Relaxed crystal structures

CrSn(PO4)2 (P21/m), relaxed in r2SCAN+U:
{"group": "P2_1/m", "cell": {"a": 4.934, "b": 6.034, "c": 9.96, "beta": 91.54}, "sites": [["Cr", "2e", 0.0912, 0.25, 0.2181], ["Sn", "2e", 0.4387, 0.25, 0.7174], ["P", "2e", 0.6085, 0.25, 0.4087], ["P", "2e", 0.8823, 0.25, 0.904], ["O", "2e", 0.1834, 0.25, 0.8701], ["O", "2e", 0.3051, 0.25, 0.3895], ["O", "2e", 0.6856, 0.25, 0.5597], ["O", "2e", 0.8532, 0.25, 0.053], ["O", "4f", 0.2741, 0.5554, 0.1687], ["O", "4f", 0.2556, 0.5457, 0.6591]]}

CoCr4Sn3(PO4)8 (Cm), relaxed in r2SCAN+U:
{"group": "Cm", "cell": {"a": 9.732, "b": 11.754, "c": 9.835, "beta": 90.43}, "sites": [["Co", "2a", 0, 0, 0], ["Cr", "2a", 0.1725, 0, 0.5054], ["Cr", "2a", 0.6772, 0, 0.5014], ["Cr", "4b", 0.2483, 0.2529, 0.95], ["Sn", "2a", 0.4936, 0, 0.9947], ["Sn", "4b", 0.4311, 0.251, 0.4455], ["P", "2a", 0.2677, 0, 0.8111], ["P", "2a", 0.4077, 0, 0.313], ["P", "2a", 0.7748, 0, 0.814], ["P", "2a", 0.9069, 0, 0.3092], ["P", "4b", 0.0266, 0.2487, 0.1291], ["P", "4b", 0.1496, 0.2514, 0.6371], ["O", "2a", 0.0585, 0, 0.3412], ["O", "2a", 0.1173, 0, 0.8366], ["O", "2a", 0.3013, 0, 0.6616], ["O", "2a", 0.3735, 0, 0.1612], ["O", "2a", 0.5603, 0, 0.3368], ["O", "2a", 0.617, 0, 0.8353], ["O", "2a", 0.7972, 0, 0.6618], ["O", "2a", 0.8759, 0, 0.1606], ["O", "4b", 0.0568, 0.2498, 0.2832], ["O", "4b", 0.0726, 0.1511, 0.5628], ["O", "4b", 0.0739, 0.3516, 0.561], ["O", "4b", 0.0971, 0.3566, 0.0619], ["O", "4b", 0.1062, 0.1534, 0.0571], ["O", "4b", 0.1286, 0.2518, 0.7877], ["O", "4b", 0.3027, 0.2493, 0.6043], ["O", "4b", 0.333, 0.3969, 0.3844], ["O", "4b", 0.335, 0.1036, 0.3827], ["O", "4b", 0.3419, 0.3958, 0.8851], ["O", "4b", 0.3463, 0.1017, 0.888], ["O", "4b", 0.3731, 0.2504, 0.1069]]}

Cr4RhSn3(PO4)8 (Cm), relaxed in r2SCAN+U:
{"group": "Cm", "cell": {"a": 9.75, "b": 11.783, "c": 9.811, "beta": 90.42}, "sites": [["Cr", "2a", 0, 0, 0], ["Cr", "2a", 0.4957, 0, 0.0029], ["Cr", "4b", 0.0748, 0.2465, 0.4491], ["Rh", "2a", 0.3281, 0, 0.4969], ["Sn", "2a", 0.8192, 0, 0.4936], ["Sn", "4b", 0.2543, 0.2492, 0.9447], ["P", "2a", 0.0991, 0, 0.3111], ["P", "2a", 0.231, 0, 0.807], ["P", "2a", 0.5936, 0, 0.3087], ["P", "2a", 0.7315, 0, 0.8113], ["P", "4b", 0.3557, 0.2496, 0.6293], ["P", "4b", 0.4724, 0.2511, 0.1366], ["O", "2a", 0.122, 0, 0.1589], ["O", "2a", 0.1961, 0, 0.6579], ["O", "2a", 0.3826, 0, 0.8369], ["O", "2a", 0.4408, 0, 0.3273], ["O", "2a", 0.6264, 0, 0.159], ["O", "2a", 0.6979, 0, 0.6589], ["O", "2a", 0.8838, 0, 0.835], ["O", "2a", 0.9414, 0, 0.3327], ["O", "4b", 0.1252, 0.2506, 0.1031], ["O", "4b", 0.1579, 0.1031, 0.8819], ["O", "4b", 0.159, 0.3964, 0.8806], ["O", "4b", 0.1647, 0.1054, 0.3809], ["O", "4b", 0.1702, 0.3987, 0.3868], ["O", "4b", 0.2032, 0.2472, 0.6037], ["O", "4b", 0.3827, 0.2517, 0.7841], ["O", "4b", 0.3956, 0.1512, 0.0618], ["O", "4b", 0.3965, 0.3513, 0.0614], ["O", "4b", 0.4241, 0.3577, 0.561], ["O", "4b", 0.4411, 0.156, 0.5608], ["O", "4b", 0.4526, 0.2506, 0.288]]}

Cr4Sn3AsP8O32 (Cm), relaxed in r2SCAN+U:
{"group": "Cm", "cell": {"a": 9.723, "b": 12.021, "c": 9.875, "beta": 91.78}, "sites": [["Cr", "2a", 0, 0, 0], ["Cr", "2a", 0.4923, 0, 0.9998], ["Cr", "4b", 0.0854, 0.2458, 0.4461], ["Sn", "2a", 0.8213, 0, 0.5023], ["Sn", "4b", 0.2571, 0.2494, 0.9385], ["As", "2a", 0.3289, 0, 0.4955], ["P", "2a", 0.1055, 0, 0.3147], ["P", "2a", 0.2258, 0, 0.8067], ["P", "2a", 0.5991, 0, 0.3115], ["P", "2a", 0.7305, 0, 0.8114], ["P", "4b", 0.3582, 0.2541, 0.6313], ["P", "4b", 0.4808, 0.2517, 0.1298], ["O", "2a", 0.1216, 0, 0.1644], ["O", "2a", 0.1802, 0, 0.6603], ["O", "2a", 0.3804, 0, 0.8298], ["O", "2a", 0.4448, 0, 0.3393], ["O", "2a", 0.619, 0, 0.1617], ["O", "2a", 0.6923, 0, 0.6598], ["O", "2a", 0.8843, 0, 0.8337], ["O", "2a", 0.9533, 0, 0.3478], ["O", "4b", 0.1336, 0.2504, 0.0976], ["O", "4b", 0.1604, 0.1022, 0.8844], ["O", "4b", 0.1615, 0.3975, 0.8805], ["O", "4b", 0.177, 0.4015, 0.3867], ["O", "4b", 0.1857, 0.0986, 0.387], ["O", "4b", 0.204, 0.2488, 0.6096], ["O", "4b", 0.3898, 0.25, 0.7856], ["O", "4b", 0.402, 0.1531, 0.057], ["O", "4b", 0.4031, 0.3497, 0.0548], ["O", "4b", 0.4216, 0.3628, 0.5711], ["O", "4b", 0.4374, 0.1635, 0.556], ["O", "4b", 0.4647, 0.254, 0.2802]]}

Cr4Sn3(BP3O12)(PO4)5 (Cm), relaxed in r2SCAN+U:
{"group": "Cm", "cell": {"a": 9.621, "b": 12.286, "c": 9.678, "beta": 90.36}, "sites": [["Cr", "2a", 0, 0, 0], ["Cr", "2a", 0.4576, 0, 0.0238], ["Cr", "4b", 0.0898, 0.2444, 0.4547], ["Sn", "2a", 0.8081, 0, 0.5064], ["Sn", "4b", 0.2531, 0.2512, 0.9358], ["B", "2a", 0.2707, 0, 0.484], ["P", "2a", 0.1003, 0, 0.3176], ["P", "2a", 0.252, 0, 0.7882], ["P", "2a", 0.5504, 0, 0.3621], ["P", "2a", 0.7245, 0, 0.8241], ["P", "4b", 0.3664, 0.2628, 0.6359], ["P", "4b", 0.4734, 0.2569, 0.1344], ["O", "2a", 0.1302, 0, 0.1665], ["O", "2a", 0.2354, 0, 0.6273], ["O", "2a", 0.403, 0, 0.8265], ["O", "2a", 0.4117, 0, 0.439], ["O", "2a", 0.5324, 0, 0.2103], ["O", "2a", 0.6829, 0, 0.6712], ["O", "2a", 0.8808, 0, 0.8367], ["O", "2a", 0.9449, 0, 0.3435], ["O", "4b", 0.1286, 0.2399, 0.0978], ["O", "4b", 0.1506, 0.4044, 0.4083], ["O", "4b", 0.1589, 0.3985, 0.896], ["O", "4b", 0.1755, 0.1006, 0.8537], ["O", "4b", 0.1837, 0.0904, 0.4032], ["O", "4b", 0.211, 0.2502, 0.6173], ["O", "4b", 0.3945, 0.3526, 0.0644], ["O", "4b", 0.3978, 0.1603, 0.0582], ["O", "4b", 0.3983, 0.2636, 0.7927], ["O", "4b", 0.4213, 0.372, 0.5711], ["O", "4b", 0.4525, 0.1774, 0.5654], ["O", "4b", 0.4624, 0.2554, 0.2894]]}

Cr4Sn3Ru(PO4)8 (Cm), relaxed in r2SCAN+U:
{"group": "Cm", "cell": {"a": 9.726, "b": 11.742, "c": 9.832, "beta": 91.17}, "sites": [["Cr", "2a", 0, 0, 0], ["Cr", "2a", 0.4948, 0, 0.0001], ["Cr", "4b", 0.0745, 0.25, 0.4499], ["Sn", "2a", 0.8207, 0, 0.4956], ["Sn", "4b", 0.2534, 0.249, 0.9425], ["Ru", "2a", 0.3182, 0, 0.4919], ["P", "2a", 0.1033, 0, 0.3137], ["P", "2a", 0.2259, 0, 0.8044], ["P", "2a", 0.594, 0, 0.3073], ["P", "2a", 0.7303, 0, 0.8095], ["P", "4b", 0.3518, 0.2464, 0.6304], ["P", "4b", 0.4735, 0.251, 0.1346], ["O", "2a", 0.1224, 0, 0.1623], ["O", "2a", 0.1869, 0, 0.656], ["O", "2a", 0.3784, 0, 0.834], ["O", "2a", 0.4413, 0, 0.3265], ["O", "2a", 0.6258, 0, 0.1579], ["O", "2a", 0.6969, 0, 0.6568], ["O", "2a", 0.8831, 0, 0.8343], ["O", "2a", 0.9474, 0, 0.3394], ["O", "4b", 0.126, 0.2505, 0.1009], ["O", "4b", 0.1545, 0.1033, 0.8804], ["O", "4b", 0.1576, 0.3962, 0.8778], ["O", "4b", 0.1727, 0.399, 0.3855], ["O", "4b", 0.174, 0.1044, 0.3858], ["O", "4b", 0.1979, 0.249, 0.6089], ["O", "4b", 0.3835, 0.2492, 0.7846], ["O", "4b", 0.3953, 0.1506, 0.0605], ["O", "4b", 0.3963, 0.3515, 0.0597], ["O", "4b", 0.4215, 0.3531, 0.5611], ["O", "4b", 0.4294, 0.1479, 0.5612], ["O", "4b", 0.4553, 0.2518, 0.2854]]}

Cr4Sn3Ru(PO4)8 (Cm), relaxed in HSE06:
{"group": "Cm", "cell": {"a": 9.749, "b": 11.743, "c": 9.88, "beta": 91.13}, "sites": [["Cr", "2a", 0, 0, 0], ["Cr", "2a", 0.4962, 0, 0.9976], ["Cr", "4b", 0.0655, 0.25, 0.4473], ["Sn", "2a", 0.8148, 0, 0.4899], ["Sn", "4b", 0.2556, 0.2484, 0.9396], ["Ru", "2a", 0.3123, 0, 0.4862], ["P", "2a", 0.095, 0, 0.3141], ["P", "2a", 0.2302, 0, 0.8025], ["P", "2a", 0.5861, 0, 0.3045], ["P", "2a", 0.7365, 0, 0.8073], ["P", "4b", 0.3488, 0.246, 0.6223], ["P", "4b", 0.4734, 0.2501, 0.1298], ["O", "2a", 0.1189, 0, 0.1655], ["O", "2a", 0.189, 0, 0.6561], ["O", "2a", 0.3823, 0, 0.8307], ["O", "2a", 0.4347, 0, 0.3198], ["O", "2a", 0.6252, 0, 0.1587], ["O", "2a", 0.7029, 0, 0.6546], ["O", "2a", 0.8881, 0, 0.831], ["O", "2a", 0.9382, 0, 0.3351], ["O", "4b", 0.1246, 0.2508, 0.0948], ["O", "4b", 0.1604, 0.1056, 0.3879], ["O", "4b", 0.1611, 0.1041, 0.8771], ["O", "4b", 0.1628, 0.3987, 0.3859], ["O", "4b", 0.1643, 0.3957, 0.8726], ["O", "4b", 0.1961, 0.2497, 0.597], ["O", "4b", 0.3784, 0.2492, 0.7745], ["O", "4b", 0.3952, 0.1505, 0.0574], ["O", "4b", 0.3946, 0.3493, 0.0571], ["O", "4b", 0.4202, 0.3513, 0.5504], ["O", "4b", 0.4294, 0.1503, 0.5514], ["O", "4b", 0.4566, 0.2508, 0.2807]]}

Cr4Sn3Ge(PO4)8 (Cm), relaxed in r2SCAN+U:
{"group": "Cm", "cell": {"a": 9.792, "b": 11.935, "c": 9.895, "beta": 91.34}, "sites": [["Cr", "2a", 0, 0, 0], ["Cr", "2a", 0.4902, 0, 0.0003], ["Cr", "4b", 0.0814, 0.25, 0.4413], ["Sn", "2a", 0.8229, 0, 0.4989], ["Sn", "4b", 0.2574, 0.2496, 0.9347], ["Ge", "2a", 0.3157, 0, 0.5002], ["P", "2a", 0.1098, 0, 0.317], ["P", "2a", 0.2354, 0, 0.8012], ["P", "2a", 0.5898, 0, 0.3218], ["P", "2a", 0.7362, 0, 0.8095], ["P", "4b", 0.3412, 0.2433, 0.6272], ["P", "4b", 0.4775, 0.251, 0.1246], ["O", "2a", 0.1221, 0, 0.1667], ["O", "2a", 0.2003, 0, 0.6475], ["O", "2a", 0.3871, 0, 0.8257], ["O", "2a", 0.4396, 0, 0.3625], ["O", "2a", 0.5998, 0, 0.1715], ["O", "2a", 0.7002, 0, 0.6573], ["O", "2a", 0.8888, 0, 0.8298], ["O", "2a", 0.9572, 0, 0.351], ["O", "4b", 0.1288, 0.2486, 0.0889], ["O", "4b", 0.1646, 0.1025, 0.8693], ["O", "4b", 0.1657, 0.3975, 0.8768], ["O", "4b", 0.1735, 0.4018, 0.3898], ["O", "4b", 0.1882, 0.2497, 0.6134], ["O", "4b", 0.1891, 0.0966, 0.3926], ["O", "4b", 0.3848, 0.249, 0.7778], ["O", "4b", 0.3988, 0.1527, 0.0511], ["O", "4b", 0.3989, 0.3495, 0.0526], ["O", "4b", 0.4027, 0.1349, 0.5632], ["O", "4b", 0.4114, 0.3434, 0.552], ["O", "4b", 0.4636, 0.2501, 0.2745]]}

Cr4Sn3Sb(PO4)8 (Cm), relaxed in r2SCAN+U:
{"group": "Cm", "cell": {"a": 9.799, "b": 12.126, "c": 9.89, "beta": 92.19}, "sites": [["Cr", "2a", 0, 0, 0], ["Cr", "2a", 0.498, 0, 0.9958], ["Cr", "4b", 0.094, 0.2454, 0.4395], ["Sn", "2a", 0.8235, 0, 0.4981], ["Sn", "4b", 0.2615, 0.25, 0.9361], ["Sb", "2a", 0.3415, 0, 0.5076], ["P", "2a", 0.106, 0, 0.3131], ["P", "2a", 0.2267, 0, 0.8098], ["P", "2a", 0.6066, 0, 0.3027], ["P", "2a", 0.734, 0, 0.8081], ["P", "4b", 0.3662, 0.2587, 0.6292], ["P", "4b", 0.4866, 0.2507, 0.1253], ["O", "2a", 0.1215, 0, 0.1627], ["O", "2a", 0.1778, 0, 0.6638], ["O", "2a", 0.3812, 0, 0.8274], ["O", "2a", 0.4544, 0, 0.3269], ["O", "2a", 0.6307, 0, 0.1535], ["O", "2a", 0.6952, 0, 0.6563], ["O", "2a", 0.8865, 0, 0.8321], ["O", "2a", 0.9545, 0, 0.3448], ["O", "4b", 0.1383, 0.2513, 0.0936], ["O", "4b", 0.1651, 0.1021, 0.8864], ["O", "4b", 0.166, 0.3978, 0.8765], ["O", "4b", 0.1828, 0.4022, 0.381], ["O", "4b", 0.1844, 0.0986, 0.3838], ["O", "4b", 0.2142, 0.2469, 0.6023], ["O", "4b", 0.3933, 0.2513, 0.784], ["O", "4b", 0.4081, 0.1531, 0.0521], ["O", "4b", 0.4085, 0.3482, 0.0511], ["O", "4b", 0.4252, 0.3683, 0.5736], ["O", "4b", 0.4499, 0.1717, 0.5548], ["O", "4b", 0.4711, 0.2529, 0.2755]]}

FeCr4Sn3(PO4)8 (Cm), relaxed in r2SCAN+U:
{"group": "Cm", "cell": {"a": 9.757, "b": 11.781, "c": 9.828, "beta": 90.27}, "sites": [["Fe", "2a", 0, 0, 0], ["Cr", "2a", 0.1762, 0, 0.5101], ["Cr", "2a", 0.6792, 0, 0.5053], ["Cr", "4b", 0.2523, 0.2532, 0.9547], ["Sn", "2a", 0.4968, 0, 0.9993], ["Sn", "4b", 0.4343, 0.2509, 0.4505], ["P", "2a", 0.2724, 0, 0.8155], ["P", "2a", 0.4109, 0, 0.3177], ["P", "2a", 0.7761, 0, 0.8167], ["P", "2a", 0.9118, 0, 0.3143], ["P", "4b", 0.0323, 0.2497, 0.1339], ["P", "4b", 0.1523, 0.2511, 0.6419], ["O", "2a", 0.0629, 0, 0.3461], ["O", "2a", 0.1218, 0, 0.841], ["O", "2a", 0.3054, 0, 0.6659], ["O", "2a", 0.3767, 0, 0.1658], ["O", "2a", 0.5631, 0, 0.3408], ["O", "2a", 0.6187, 0, 0.8382], ["O", "2a", 0.7997, 0, 0.6647], ["O", "2a", 0.8819, 0, 0.1651], ["O", "4b", 0.0603, 0.2515, 0.2884], ["O", "4b", 0.0757, 0.1509, 0.5677], ["O", "4b", 0.0765, 0.351, 0.5663], ["O", "4b", 0.1016, 0.358, 0.0665], ["O", "4b", 0.1148, 0.1556, 0.064], ["O", "4b", 0.1318, 0.2508, 0.793], ["O", "4b", 0.305, 0.2495, 0.6087], ["O", "4b", 0.3378, 0.3969, 0.3882], ["O", "4b", 0.3385, 0.1035, 0.3877], ["O", "4b", 0.3426, 0.3957, 0.8875], ["O", "4b", 0.3497, 0.1015, 0.8924], ["O", "4b", 0.3796, 0.2515, 0.1097]]}

Cr4Sn3(CPO4)(PO4)7 (Cm), relaxed in r2SCAN+U:
{"group": "Cm", "cell": {"a": 9.77, "b": 11.873, "c": 9.754, "beta": 90.62}, "sites": [["Cr", "2a", 0, 0, 0], ["Cr", "2a", 0.4631, 0, 0.0025], ["Cr", "4b", 0.0811, 0.2359, 0.4536], ["Sn", "2a", 0.8342, 0, 0.5091], ["Sn", "4b", 0.2428, 0.2491, 0.9438], ["C", "2a", 0.3747, 0, 0.4776], ["P", "2a", 0.1045, 0, 0.3113], ["P", "2a", 0.2022, 0, 0.8023], ["P", "2a", 0.6151, 0, 0.3175], ["P", "2a", 0.7237, 0, 0.8152], ["P", "4b", 0.363, 0.2458, 0.6361], ["P", "4b", 0.4673, 0.2557, 0.1399], ["O", "2a", 0.1179, 0, 0.1542], ["O", "2a", 0.1504, 0, 0.662], ["O", "2a", 0.3549, 0, 0.8323], ["O", "2a", 0.4479, 0, 0.3803], ["O", "2a", 0.5883, 0, 0.1691], ["O", "2a", 0.6952, 0, 0.6606], ["O", "2a", 0.8759, 0, 0.8422], ["O", "2a", 0.9468, 0, 0.3408], ["O", "4b", 0.1192, 0.2553, 0.1054], ["O", "4b", 0.1371, 0.1016, 0.8939], ["O", "4b", 0.1514, 0.3968, 0.8826], ["O", "4b", 0.1712, 0.1064, 0.3681], ["O", "4b", 0.1807, 0.3981, 0.3871], ["O", "4b", 0.2122, 0.2379, 0.6074], ["O", "4b", 0.3819, 0.2484, 0.7947], ["O", "4b", 0.3844, 0.1596, 0.0633], ["O", "4b", 0.3975, 0.3598, 0.0664], ["O", "4b", 0.4249, 0.3588, 0.5749], ["O", "4b", 0.4501, 0.2496, 0.292], ["O", "4b", 0.4599, 0.1619, 0.5704]]}
